Relaxed surfaces of LuCsO2 (P63/mmc)

Miller indices refer to the conventional cell with roughly a = 3.5 Å, c = 13.3 Å. A slab's termination, or an adsorbate's site, needn't be the most stable one. Unless it was free, the lattice is the bulk crystal's, which may come from another functional.

A (0001) slab (4 Cs, 4 Lu and 8 O atoms), relaxed in r2SCAN:
16
Lattice="3.4623 0 0 0 5.9968 0 0 0 29.9785" pbc="T T F"
Cs 1.731 5.146 8.491
O 0 4.054 10.441
O 1.731 0.918 10.549
Lu 1.731 2.955 11.514
Lu 0 5.991 11.656
O 0 2.02 12.655
O 1.731 4.939 12.72
Cs 0 3.961 14.927
Cs 1.731 0.962 15.052
O 0 1.941 17.259
O 1.731 5.018 17.324
Lu 1.731 2.993 18.322
Lu 0 5.954 18.464
O 0 3.917 19.43
O 1.731 1.056 19.538
Cs 0 2.147 21.488

A (0001) slab (2 Cs, 2 Lu and 4 O atoms), relaxed in r2SCAN with the first 3 atoms held:
8
Lattice="3.4623 0 0 -1.7311 2.9984 0 0 0 27.6821" pbc="T T F"
Lu 0 0 11.59
O 0 1.999 12.693
Cs 1.731 0.999 14.989
Cs 0 1.999 8.315
O 1.731 0.999 10.381
O 0 1.999 17.047
Lu 0 0 18.333
O 1.731 0.999 19.122
